Relaxed structures from a DFT study of these cases:
- (2,4-dimethylpentadienyl)(ethylcyclopentadienyl)ruthenium adsorbed on Cu2O(100) with 5.6 bridging OH per nm² (a model of copper's native oxide)
- the reaction O-H* + Ru(EtCp)(dmpd) → O-Ru(EtCp)* + Hdmpd (Ru(EtCp)(dmpd) = (2,4-dimethylpentadienyl)(ethylcyclopentadienyl)ruthenium) on Cu2O(100) with 5.6 bridging OH per nm² (a model of copper's native oxide)
- the reaction Ru(EtCp)(dmpd) → C14H19Ru* + H* (by C-H scission; Ru(EtCp)(dmpd) = (2,4-dimethylpentadienyl)(ethylcyclopentadienyl)ruthenium) on Cu2O(100) with 5.6 bridging OH per nm² (a model of copper's native oxide)
- the reaction O-H* + Ru(EtCp)(dmpd) → O-Ru(dmpd)* + EtCpH (Ru(EtCp)(dmpd) = (2,4-dimethylpentadienyl)(ethylcyclopentadienyl)ruthenium) on Cu2O(100) with 5.6 bridging OH per nm² (a model of copper's native oxide)

They can include metastable forms and reference structures, such as a clean host or a free molecule. Learned potentials proposed many of the starting structures, and made any amorphous part.

A slab (Cu64H16O40), relaxed in r2SCAN+rVV10 with the first 56 atoms held:
120
Lattice="11.9648 0 0 0 11.9648 0 0 0 32.5" pbc="T T F"
H 2.984 0.804 6.008
H 8.967 0.816 6.012
H 5.975 3.802 6.002
H 11.955 3.81 6.005
H 2.991 6.791 6.003
H 8.97 6.787 6
H -0.001 9.783 6.015
H 5.982 9.79 6.003
O 5.976 2.989 6.521
O 11.957 2.994 6.521
O 2.989 5.976 6.522
O 8.971 5.975 6.521
O 5.98 8.975 6.521
O 11.962 8.967 6.53
O 2.984 11.954 6.526
O 8.966 11.963 6.525
Cu 1.565 0.014 7.71
Cu 4.402 0.014 7.711
Cu 7.549 0.019 7.712
Cu 10.384 0.017 7.71
Cu 1.411 3.013 7.706
Cu 4.558 3.011 7.706
Cu 7.394 3.013 7.707
Cu 10.54 3.014 7.707
Cu 1.57 6.001 7.706
Cu 4.406 5.999 7.708
Cu 7.552 5.999 7.706
Cu 10.388 6.001 7.708
Cu 1.416 8.988 7.714
Cu 4.563 8.997 7.706
Cu 7.397 8.995 7.708
Cu 10.542 8.988 7.713
O 5.975 0.001 8.656
O 2.984 2.988 8.651
O 8.967 2.99 8.653
O 5.98 5.982 8.652
O 11.962 5.983 8.652
O 2.992 8.972 8.655
O 8.968 8.971 8.656
O 11.957 11.963 8.655
Cu 2.983 1.487 9.714
Cu 5.978 1.505 9.71
Cu 8.969 1.488 9.714
Cu 11.958 1.503 9.708
Cu 2.985 4.491 9.708
Cu 5.98 4.481 9.716
Cu 8.97 4.493 9.71
Cu 11.96 4.482 9.714
Cu 2.989 7.469 9.715
Cu 5.978 7.486 9.708
Cu 8.969 7.469 9.718
Cu 11.961 7.485 9.71
Cu 2.986 10.476 9.71
Cu 5.977 10.464 9.718
Cu 8.969 10.476 9.71
Cu 11.958 10.46 9.715
O 5.98 2.99 10.791
O 11.961 2.99 10.788
O 2.992 5.977 10.79
O 8.962 5.978 10.794
O 5.981 8.971 10.79
O 11.961 8.969 10.793
O 2.988 11.962 10.791
O 8.977 11.962 10.789
Cu 1.493 2.978 11.856
Cu 4.493 2.985 11.87
Cu 7.473 2.986 11.865
Cu 10.476 2.988 11.87
Cu 1.497 5.979 11.86
Cu 4.481 5.981 11.869
Cu 7.474 5.976 11.874
Cu 10.454 5.974 11.868
Cu 1.493 8.972 11.861
Cu 4.495 8.97 11.87
Cu 7.473 8.966 11.865
Cu 10.473 8.965 11.871
Cu 1.501 11.959 11.871
Cu 4.485 11.959 11.859
Cu 7.489 11.961 11.865
Cu 10.467 11.957 11.863
O 2.989 2.979 12.926
O 8.975 2.985 12.928
O 5.974 5.977 12.938
O 11.959 5.973 12.925
O 2.992 8.981 12.926
O 8.974 8.966 12.93
O 5.987 11.959 12.92
O 11.964 11.953 12.93
Cu 3.018 1.411 13.878
Cu 8.995 1.412 13.875
Cu 0.016 1.568 13.865
Cu 5.993 1.562 13.873
Cu 0.044 4.402 13.876
Cu 5.982 4.403 13.881
Cu 2.977 4.552 13.873
Cu 8.983 4.557 13.874
Cu 2.985 7.406 13.868
Cu 8.978 7.393 13.875
Cu 0.043 7.544 13.877
Cu 5.983 7.55 13.884
Cu 0.017 10.375 13.869
Cu 5.997 10.393 13.874
Cu 8.991 10.539 13.876
Cu 3.015 10.551 13.877
O 3.028 5.981 15.043
O 0.025 2.982 15.061
O 5.944 2.977 15.055
O 8.958 5.975 15.059
O 0.022 8.962 15.065
O 5.944 8.977 15.056
O 2.99 11.963 15.07
O 8.969 11.958 15.059
H 0.854 2.949 15.556
H 6.736 2.983 15.605
H 2.239 5.988 15.597
H 9.769 5.978 15.583
H 0.847 8.993 15.565
H 6.734 8.97 15.609
H 3.803 11.961 15.591
H 9.779 11.957 15.584

A slab (C7Cu64H24O40Ru), relaxed in r2SCAN+rVV10 with the first 56 atoms held:
136
Lattice="11.9648 0 0 0 11.9648 0 0 0 32.5" pbc="T T F"
H 2.984 0.804 6.008
H 8.967 0.816 6.012
H 5.975 3.802 6.002
H 11.955 3.81 6.005
H 2.991 6.791 6.003
H 8.97 6.787 6
H 5.982 9.79 6.003
H 11.963 9.783 6.015
O 5.976 2.989 6.521
O 11.957 2.994 6.521
O 2.989 5.976 6.522
O 8.971 5.975 6.521
O 5.98 8.975 6.521
O 11.962 8.967 6.53
O 2.984 11.954 6.526
O 8.966 11.963 6.525
Cu 1.565 0.014 7.71
Cu 4.402 0.014 7.711
Cu 7.549 0.019 7.711
Cu 10.384 0.017 7.71
Cu 1.411 3.013 7.706
Cu 4.558 3.011 7.706
Cu 7.394 3.013 7.707
Cu 10.54 3.014 7.707
Cu 1.57 6.001 7.707
Cu 4.406 5.999 7.708
Cu 7.552 5.999 7.706
Cu 10.388 6.001 7.708
Cu 1.416 8.988 7.714
Cu 4.563 8.997 7.707
Cu 7.397 8.995 7.708
Cu 10.542 8.988 7.713
O 5.975 0.001 8.656
O 2.984 2.989 8.651
O 8.967 2.991 8.653
O 5.98 5.982 8.652
O 11.962 5.983 8.652
O 2.992 8.972 8.655
O 8.968 8.971 8.656
O 11.957 11.963 8.655
Cu 2.983 1.487 9.713
Cu 5.978 1.505 9.71
Cu 8.969 1.488 9.714
Cu 11.959 1.503 9.708
Cu 2.985 4.491 9.708
Cu 5.98 4.481 9.716
Cu 8.97 4.493 9.71
Cu 11.96 4.482 9.714
Cu 2.989 7.469 9.715
Cu 5.978 7.486 9.708
Cu 8.969 7.469 9.718
Cu 11.961 7.485 9.71
Cu 2.986 10.476 9.71
Cu 5.977 10.463 9.717
Cu 8.969 10.476 9.71
Cu 11.958 10.46 9.715
O 0.035 2.99 10.787
O 5.944 2.991 10.786
O 2.981 5.977 10.792
O 8.947 5.979 10.794
O 0.033 8.97 10.785
O 6.01 8.971 10.791
O 2.973 11.962 10.793
O 8.952 11.961 10.794
Cu 10.458 0.031 11.845
Cu 7.448 2.983 11.835
Cu 10.492 2.985 11.836
Cu 10.456 5.94 11.84
Cu 10.474 8.968 11.805
Cu 1.486 0.021 11.877
Cu 1.511 2.989 11.884
Cu 4.477 2.989 11.887
Cu 1.491 5.95 11.871
Cu 4.467 5.991 11.877
Cu 7.461 5.983 11.877
Cu 1.53 8.964 11.854
Cu 4.528 8.965 11.878
Cu 7.502 8.968 11.873
Cu 4.462 11.945 11.872
Cu 7.464 11.955 11.872
O 11.941 0.068 12.93
O 8.968 2.978 12.86
O 11.943 5.906 12.918
O 5.964 5.996 12.945
O 3.023 8.962 12.927
O 9.017 8.968 12.922
O 5.963 11.943 12.935
O 2.996 2.99 12.97
Cu 9.014 1.436 13.844
Cu 9.01 4.524 13.837
Cu 0.049 7.503 13.831
Cu 0.046 10.428 13.832
Cu 2.996 1.409 13.901
Cu 0.01 1.614 13.917
Cu 6.009 1.557 13.869
Cu 0.011 4.362 13.907
Cu 6.012 4.412 13.874
Cu 3.003 4.568 13.906
Cu 2.974 7.402 13.891
Cu 6.127 7.564 13.884
Cu 6.123 10.379 13.879
Cu 2.967 10.528 13.883
Cu 9.106 7.446 13.965
Cu 9.114 10.485 13.971
O 0.294 8.965 14.851
O 9.026 0.045 15.042
O 6.02 2.983 15.046
O 9.019 5.918 15.032
O 2.954 5.989 15.083
O 6.297 8.974 15.068
O 2.931 11.946 15.068
O 0.007 2.993 15.15
H 7.216 8.977 15.377
H 6.847 2.979 15.544
H 9.835 5.908 15.549
H 9.842 0.057 15.559
H 0.846 2.994 15.628
H 3.763 6.005 15.609
H 3.722 11.928 15.62
Ru 10.541 8.959 15.8
H 1.422 10.163 16.735
H 8.147 7.615 16.906
H 8.172 10.322 16.932
C 8.979 8.251 17.169
C 8.993 9.667 17.182
C 10.287 7.794 17.545
H 10.597 6.762 17.644
C 10.307 10.098 17.567
H 10.627 11.124 17.68
C 11.122 8.936 17.816
C 1.412 10.089 17.824
H 1.029 7.97 17.899
H 2.443 9.987 18.169
H 1.022 11.026 18.228
C 0.579 8.894 18.274
H 0.589 8.821 19.369

A slab (C7Cu64H24O40Ru), relaxed in r2SCAN+rVV10 with the first 56 atoms held:
136
Lattice="11.9648 0 0 0 11.9648 0 0 0 32.5" pbc="T T F"
H 2.984 0.804 6.008
H 8.967 0.816 6.012
H 5.975 3.802 6.002
H 11.955 3.81 6.005
H 2.991 6.791 6.003
H 8.97 6.787 6
H -0.001 9.783 6.015
H 5.982 9.79 6.003
O 5.976 2.989 6.521
O 11.957 2.994 6.521
O 2.989 5.976 6.522
O 8.971 5.975 6.521
O 5.98 8.975 6.521
O 11.962 8.967 6.53
O 2.984 11.954 6.526
O 8.966 11.963 6.525
Cu 1.565 0.014 7.71
Cu 4.402 0.014 7.711
Cu 7.549 0.019 7.712
Cu 10.384 0.017 7.71
Cu 1.411 3.013 7.706
Cu 4.558 3.011 7.706
Cu 7.394 3.013 7.707
Cu 10.54 3.014 7.707
Cu 1.57 6.001 7.706
Cu 4.406 5.999 7.708
Cu 7.552 5.999 7.706
Cu 10.388 6.001 7.708
Cu 1.416 8.988 7.714
Cu 4.563 8.997 7.706
Cu 7.397 8.995 7.708
Cu 10.542 8.988 7.713
O 5.975 0.001 8.656
O 2.984 2.988 8.651
O 8.967 2.99 8.653
O 5.98 5.982 8.652
O 11.962 5.983 8.652
O 2.992 8.972 8.655
O 8.968 8.971 8.656
O 11.957 11.963 8.655
Cu 2.983 1.487 9.714
Cu 5.978 1.505 9.71
Cu 8.969 1.488 9.714
Cu 11.958 1.503 9.708
Cu 2.985 4.491 9.708
Cu 5.98 4.481 9.716
Cu 8.97 4.493 9.71
Cu 11.96 4.482 9.714
Cu 2.989 7.469 9.715
Cu 5.978 7.486 9.708
Cu 8.969 7.469 9.718
Cu 11.961 7.485 9.71
Cu 2.986 10.476 9.71
Cu 5.977 10.464 9.717
Cu 8.969 10.476 9.71
Cu 11.958 10.46 9.715
O 0.058 2.99 10.785
O 5.926 2.991 10.784
O 2.988 5.976 10.795
O 8.973 5.979 10.794
O 5.994 8.972 10.791
O 11.95 8.97 10.789
O 2.982 11.961 10.797
O 8.95 11.961 10.789
Cu 10.452 0.022 11.844
Cu 7.441 3.001 11.813
Cu 10.509 2.999 11.819
Cu 1.489 8.957 11.846
Cu 10.429 8.962 11.819
Cu 1.485 0.004 11.869
Cu 1.528 2.975 11.889
Cu 4.47 2.968 11.901
Cu 1.502 5.96 11.881
Cu 4.485 5.989 11.867
Cu 7.489 6.002 11.875
Cu 10.476 5.957 11.851
Cu 4.497 8.965 11.856
Cu 7.458 8.965 11.904
Cu 4.469 11.947 11.881
Cu 7.466 11.946 11.871
O 8.973 3.014 12.818
O 11.937 0.047 12.924
O 11.96 5.934 12.938
O 5.989 6.02 12.933
O 2.989 8.944 12.906
O 8.971 8.954 12.941
O 5.973 11.941 12.94
O 2.998 2.948 12.996
Cu 8.994 1.473 13.799
Cu 9.03 4.536 13.83
Cu 2.957 1.367 13.929
Cu 0.039 1.599 13.903
Cu 6.015 1.563 13.863
Cu 0.03 4.37 13.899
Cu 6.02 4.437 13.86
Cu 3.01 4.544 13.899
Cu 3.001 7.386 13.881
Cu 0.043 7.526 13.868
Cu 5.935 7.576 13.906
Cu 0.039 10.419 13.852
Cu 5.954 10.376 13.895
Cu 2.947 10.502 13.878
Cu 9.107 7.44 13.987
Cu 9.065 10.494 13.952
O 0.288 8.977 14.91
O 8.993 0.08 14.988
O 6.007 3.003 15.022
O 9.048 5.906 15.047
O 0.053 2.985 15.13
O 2.987 5.972 15.075
O 5.958 8.979 15.111
O 2.985 11.895 15.092
H 9.811 0.081 15.503
H 6.818 2.997 15.546
H 0.905 3.007 15.585
H 9.869 5.893 15.557
H 3.808 5.959 15.581
H 5.127 9.01 15.602
H 2.187 11.866 15.635
Ru 10.501 9.019 15.798
H 7.939 10.252 16.591
H 8.101 7.588 16.699
H 1.317 10.083 16.799
C 8.859 8.278 17.037
C 8.773 9.688 16.978
C 10.008 10.226 17.468
C 10.144 7.929 17.573
H 10.241 11.277 17.565
H 10.51 6.928 17.755
C 10.87 9.14 17.86
C 1.146 10.319 17.852
H 0.679 11.305 17.92
H 0.757 8.268 18.38
H 2.109 10.374 18.362
C 0.264 9.239 18.475
H 0.149 9.426 19.55

A slab (C14Cu64H36O40Ru), relaxed in r2SCAN+rVV10 with the first 56 atoms held:
155
Lattice="11.9648 0 0 0 11.9648 0 0 0 32.5" pbc="T T F"
H 2.984 0.804 6.008
H 8.967 0.816 6.012
H 5.975 3.802 6.002
H 11.955 3.81 6.005
H 2.991 6.791 6.003
H 8.97 6.787 6
H -0.001 9.783 6.015
H 5.982 9.79 6.003
O 5.976 2.989 6.521
O 11.957 2.994 6.521
O 2.989 5.976 6.522
O 8.971 5.975 6.521
O 5.98 8.975 6.521
O 11.962 8.967 6.53
O 2.984 11.954 6.526
O 8.966 11.963 6.525
Cu 1.565 0.014 7.71
Cu 4.402 0.014 7.711
Cu 7.549 0.019 7.712
Cu 10.384 0.017 7.71
Cu 1.411 3.013 7.706
Cu 4.558 3.011 7.706
Cu 7.394 3.013 7.707
Cu 10.54 3.014 7.707
Cu 1.57 6.001 7.706
Cu 4.406 5.999 7.708
Cu 7.552 5.999 7.706
Cu 10.388 6.001 7.708
Cu 1.416 8.988 7.714
Cu 4.563 8.997 7.706
Cu 7.397 8.995 7.708
Cu 10.542 8.988 7.713
O 5.975 0.001 8.656
O 2.984 2.988 8.651
O 8.967 2.99 8.653
O 5.98 5.982 8.652
O 11.962 5.983 8.652
O 2.992 8.972 8.655
O 8.968 8.971 8.656
O 11.957 11.963 8.655
Cu 2.983 1.487 9.714
Cu 5.978 1.505 9.71
Cu 8.969 1.488 9.714
Cu 11.958 1.503 9.708
Cu 2.985 4.491 9.708
Cu 5.98 4.481 9.716
Cu 8.97 4.493 9.71
Cu 11.96 4.482 9.714
Cu 2.989 7.469 9.715
Cu 5.978 7.486 9.708
Cu 8.969 7.469 9.718
Cu 11.961 7.485 9.71
Cu 2.986 10.476 9.71
Cu 5.977 10.464 9.718
Cu 8.969 10.476 9.71
Cu 11.958 10.46 9.715
O 2.95 0.001 10.779
O 0.031 2.988 10.782
O 5.928 2.992 10.799
O 3.012 5.977 10.795
O 8.969 5.975 10.784
O 5.985 8.97 10.796
O 11.952 8.969 10.8
O 8.995 11.963 10.793
Cu 4.464 0.006 11.808
Cu 10.493 2.924 11.834
Cu 7.451 2.955 11.836
Cu 1.52 8.94 11.798
Cu 10.43 8.965 11.819
Cu 7.465 11.95 11.818
Cu 1.491 3.066 11.899
Cu 4.446 3.062 11.903
Cu 1.514 5.999 11.86
Cu 4.508 5.991 11.868
Cu 7.483 5.966 11.858
Cu 10.443 6.037 11.876
Cu 4.484 8.952 11.863
Cu 7.487 8.973 11.866
Cu 1.497 11.893 11.895
Cu 10.474 11.909 11.895
O 5.953 0.008 12.869
O 8.981 2.888 12.869
O 6.005 5.98 12.945
O 11.962 5.993 12.898
O 2.966 8.919 12.916
O 8.986 8.967 12.94
O 2.957 3.182 13.002
O 0.016 11.866 12.954
Cu 3.094 1.547 13.828
Cu 11.95 1.512 13.843
Cu 5.939 1.589 13.823
Cu 11.839 4.343 13.768
Cu 8.955 4.469 13.798
Cu 8.891 7.353 13.815
Cu 5.982 10.397 13.835
Cu 3.148 10.535 13.772
Cu 8.706 1.369 13.866
Cu 6.024 4.395 13.877
Cu 3.243 7.396 13.908
Cu 6.059 7.568 13.876
Cu 8.755 10.568 13.857
Cu 3.203 4.712 13.997
Cu 11.403 10.919 14.437
Cu 0.611 6.667 14.469
O 3.184 0.043 14.891
O 11.796 2.949 14.997
O 8.895 5.897 14.971
O 8.256 11.963 15.013
O 5.945 2.979 15.061
O 5.991 8.992 15.055
O 3.472 6.089 15.245
H 4.002 0.046 15.405
H 9.702 5.888 15.501
H 4.395 6.075 15.535
H 6.764 2.929 15.57
H 0.609 3.001 15.567
H 6.798 9.038 15.584
H 10.647 7.98 15.72
H 8.864 11.892 15.764
C 10.75 10.203 16.016
O 1.123 6.96 16.229
H 2.148 10.142 16.229
H 2.089 6.808 16.256
C 10.47 8.831 16.369
H 1.443 0.407 16.703
H 0.877 7.811 16.702
H 7.705 7.174 16.78
C 10.281 10.967 17.145
C 1.956 9.798 17.243
H 10.39 0.075 17.26
C 9.814 8.761 17.648
H 2.6 8.982 17.552
C 1.662 0.311 17.768
H 2.667 0.717 17.924
C 7.774 7.33 17.86
Ru 11.849 9.584 17.891
H 9.829 6.665 18.002
H 7.165 8.197 18.128
C 9.699 10.099 18.121
C 1.618 10.828 18.173
H 0.955 0.916 18.34
H 7.345 6.453 18.348
C 9.232 7.539 18.281
H 1.824 7.785 18.772
C 0.828 8.049 19.105
H 9.263 10.393 19.066
H 0.241 7.184 19.406
H 9.292 7.623 19.371
C 1.086 10.506 19.46
C 0.611 9.227 19.885
H 0.765 11.351 20.063
H 10.953 8.395 21.014
C 11.708 9.175 21.113
H 11.206 10.125 21.305
H 0.35 8.928 21.99

A slab (Cu64H16O40), relaxed in r2SCAN+rVV10 with the first 56 atoms held:
120
Lattice="11.9648 0 0 0 11.9648 0 0 0 32.5" pbc="T T F"
H 2.984 0.804 6.008
H 8.967 0.816 6.012
H 5.975 3.802 6.002
H 11.955 3.81 6.005
H 2.991 6.791 6.003
H 8.97 6.787 6
H -0.001 9.783 6.015
H 5.982 9.79 6.003
O 5.976 2.989 6.521
O 11.957 2.994 6.521
O 2.989 5.976 6.522
O 8.971 5.975 6.521
O 5.98 8.975 6.521
O 11.962 8.967 6.53
O 2.984 11.954 6.526
O 8.966 11.963 6.525
Cu 1.565 0.014 7.71
Cu 4.402 0.014 7.711
Cu 7.549 0.019 7.712
Cu 10.384 0.017 7.71
Cu 1.411 3.013 7.706
Cu 4.558 3.011 7.706
Cu 7.394 3.013 7.707
Cu 10.54 3.014 7.707
Cu 1.57 6.001 7.706
Cu 4.406 5.999 7.708
Cu 7.552 5.999 7.706
Cu 10.388 6.001 7.708
Cu 1.416 8.988 7.714
Cu 4.563 8.997 7.706
Cu 7.397 8.995 7.708
Cu 10.542 8.988 7.713
O 5.975 0.001 8.656
O 2.984 2.988 8.651
O 8.967 2.99 8.653
O 5.98 5.982 8.652
O 11.962 5.983 8.652
O 2.992 8.972 8.655
O 8.968 8.971 8.656
O 11.957 11.963 8.655
Cu 2.983 1.487 9.714
Cu 5.978 1.505 9.71
Cu 8.969 1.488 9.714
Cu 11.958 1.503 9.708
Cu 2.985 4.491 9.708
Cu 5.98 4.481 9.716
Cu 8.97 4.493 9.71
Cu 11.96 4.482 9.714
Cu 2.989 7.469 9.715
Cu 5.978 7.486 9.708
Cu 8.969 7.469 9.718
Cu 11.961 7.485 9.71
Cu 2.986 10.476 9.71
Cu 5.977 10.464 9.718
Cu 8.969 10.476 9.71
Cu 11.958 10.46 9.715
O 5.983 2.99 10.79
O 11.961 2.99 10.788
O 2.991 5.977 10.788
O 8.973 5.978 10.793
O 5.97 8.971 10.791
O 11.961 8.97 10.793
O 2.988 11.962 10.79
O 8.972 11.962 10.791
Cu 10.469 0.001 11.858
Cu 1.49 2.986 11.858
Cu 4.494 2.986 11.864
Cu 7.476 2.986 11.862
Cu 10.475 2.986 11.869
Cu 1.505 5.978 11.868
Cu 4.483 5.979 11.864
Cu 7.485 5.976 11.87
Cu 10.471 5.97 11.859
Cu 1.485 8.969 11.871
Cu 4.481 8.968 11.872
Cu 7.46 8.968 11.867
Cu 10.463 8.969 11.859
Cu 1.502 11.958 11.871
Cu 4.481 11.957 11.865
Cu 7.484 11.958 11.869
O 0 0.002 12.928
O 2.992 2.985 12.919
O 8.973 2.984 12.928
O 0.004 5.97 12.927
O 5.984 5.979 12.928
O 2.982 8.968 12.936
O 8.963 8.967 12.927
O 5.983 11.957 12.928
Cu 3.001 1.419 13.873
Cu 8.987 1.407 13.867
Cu 0.023 1.573 13.877
Cu 6 1.565 13.873
Cu 0.024 4.4 13.878
Cu 5.998 4.405 13.874
Cu 3.004 4.552 13.873
Cu 8.988 4.562 13.867
Cu 2.99 7.395 13.881
Cu 9.01 7.396 13.879
Cu 11.95 7.543 13.875
Cu 5.99 7.551 13.874
Cu 5.989 10.385 13.875
Cu 11.951 10.393 13.873
Cu 2.99 10.541 13.881
Cu 9.009 10.538 13.879
O 0.021 8.968 15.05
O 2.952 0.003 15.054
O 5.972 2.985 15.056
O 11.955 2.987 15.068
O 2.954 5.969 15.053
O 8.993 5.975 15.063
O 5.96 8.968 15.06
O 8.992 11.959 15.064
H 9.82 0.025 15.56
H 0.798 2.987 15.595
H 6.779 2.986 15.585
H 9.821 5.944 15.559
H 3.746 5.976 15.604
H 6.767 8.968 15.59
H 11.19 8.969 15.594
H 3.745 11.962 15.604

A slab (C7Cu64H26O40Ru), relaxed in r2SCAN+rVV10 with the first 56 atoms held:
138
Lattice="11.9648 0 0 0 11.9648 0 0 0 32.5" pbc="T T F"
H 2.984 0.804 6.008
H 8.967 0.816 6.012
H 5.975 3.802 6.002
H 11.955 3.81 6.005
H 2.991 6.791 6.003
H 8.97 6.787 6
H -0.001 9.783 6.015
H 5.982 9.79 6.003
O 5.976 2.989 6.521
O 11.957 2.994 6.521
O 2.989 5.976 6.522
O 8.971 5.975 6.521
O 5.98 8.975 6.521
O 11.962 8.967 6.53
O 2.984 11.954 6.526
O 8.966 11.963 6.525
Cu 1.565 0.014 7.71
Cu 4.402 0.014 7.711
Cu 7.549 0.019 7.712
Cu 10.384 0.017 7.71
Cu 1.411 3.013 7.706
Cu 4.558 3.011 7.706
Cu 7.394 3.013 7.707
Cu 10.54 3.014 7.707
Cu 1.57 6.001 7.706
Cu 4.406 5.999 7.708
Cu 7.552 5.999 7.706
Cu 10.388 6.001 7.708
Cu 1.416 8.988 7.714
Cu 4.563 8.997 7.706
Cu 7.397 8.995 7.708
Cu 10.542 8.988 7.713
O 5.975 0.001 8.656
O 2.984 2.988 8.651
O 8.967 2.99 8.653
O 5.98 5.982 8.652
O 11.962 5.983 8.652
O 2.992 8.972 8.655
O 8.968 8.971 8.656
O 11.957 11.963 8.655
Cu 2.983 1.487 9.714
Cu 5.978 1.505 9.71
Cu 8.969 1.488 9.714
Cu 11.958 1.503 9.708
Cu 2.985 4.491 9.708
Cu 5.98 4.481 9.716
Cu 8.97 4.493 9.71
Cu 11.96 4.482 9.714
Cu 2.989 7.469 9.715
Cu 5.978 7.486 9.708
Cu 8.969 7.469 9.718
Cu 11.961 7.485 9.71
Cu 2.986 10.476 9.71
Cu 5.977 10.464 9.718
Cu 8.969 10.476 9.71
Cu 11.958 10.46 9.715
O 5.995 2.99 10.793
O 11.954 2.992 10.787
O 3.006 5.976 10.788
O 9.024 5.976 10.794
O 5.896 8.971 10.789
O 11.938 8.971 10.792
O 3.021 11.96 10.786
O 8.967 11.962 10.791
Cu 10.473 0.038 11.846
Cu 4.511 5.971 11.848
Cu 7.401 8.958 11.837
Cu 10.412 8.966 11.825
Cu 1.532 0.021 11.852
Cu 1.489 2.997 11.85
Cu 4.502 2.977 11.865
Cu 7.489 2.994 11.869
Cu 10.478 3.006 11.884
Cu 1.54 6.004 11.892
Cu 7.53 5.974 11.862
Cu 10.521 5.986 11.871
Cu 1.435 8.967 11.908
Cu 4.418 8.959 11.89
Cu 4.497 11.957 11.879
Cu 7.482 11.957 11.876
O 0.027 0.081 12.89
O 2.99 2.966 12.911
O 8.98 3.004 12.95
O 6.019 5.968 12.906
O 8.903 8.946 12.884
O 0.048 6.042 12.957
O 2.929 8.941 12.977
O 5.989 11.959 12.951
Cu 11.736 7.644 13.846
Cu 8.938 10.523 13.84
Cu 11.821 10.45 13.782
Cu 3.023 1.404 13.877
Cu 8.986 1.416 13.875
Cu 0.045 1.626 13.873
Cu 6.033 1.572 13.886
Cu 0.06 4.445 13.865
Cu 6.052 4.399 13.862
Cu 3.129 4.525 13.866
Cu 9.027 4.58 13.894
Cu 3.136 7.357 13.886
Cu 8.969 7.39 13.873
Cu 6.009 7.539 13.862
Cu 5.992 10.377 13.882
Cu 3.005 10.534 13.891
O 11.39 9.105 14.898
O 8.941 11.942 15.034
O 0.041 3.033 15.068
O 6.04 2.996 15.067
O 3.273 5.927 15.06
O 9.044 5.989 15.095
O 5.967 8.95 15.059
O 3.008 11.959 15.074
H 4.163 5.912 15.438
H 9.917 6.013 15.517
H 0.868 3.028 15.568
H 6.866 2.992 15.568
H 6.779 8.956 15.582
H 9.756 11.908 15.551
H 3.834 11.957 15.575
H 2.233 9.174 16.204
Ru 11.755 8.006 16.434
H 11.785 5.186 16.51
H 1.439 5.905 16.849
H 2.412 7.469 16.801
C 1.799 8.362 16.792
C 0.366 6.024 16.945
H 1.214 10.874 17.496
H 9.887 5.465 17.883
C 1.036 8.785 17.933
C 11.7 6.604 18.085
C 1.03 10.227 18.356
C 0.134 7.878 18.573
C 10.45 5.991 18.657
H 0.087 10.516 18.824
H 9.796 6.736 19.113
H 1.836 10.407 19.076
H 11.455 8.315 19.333
H 10.709 5.254 19.423
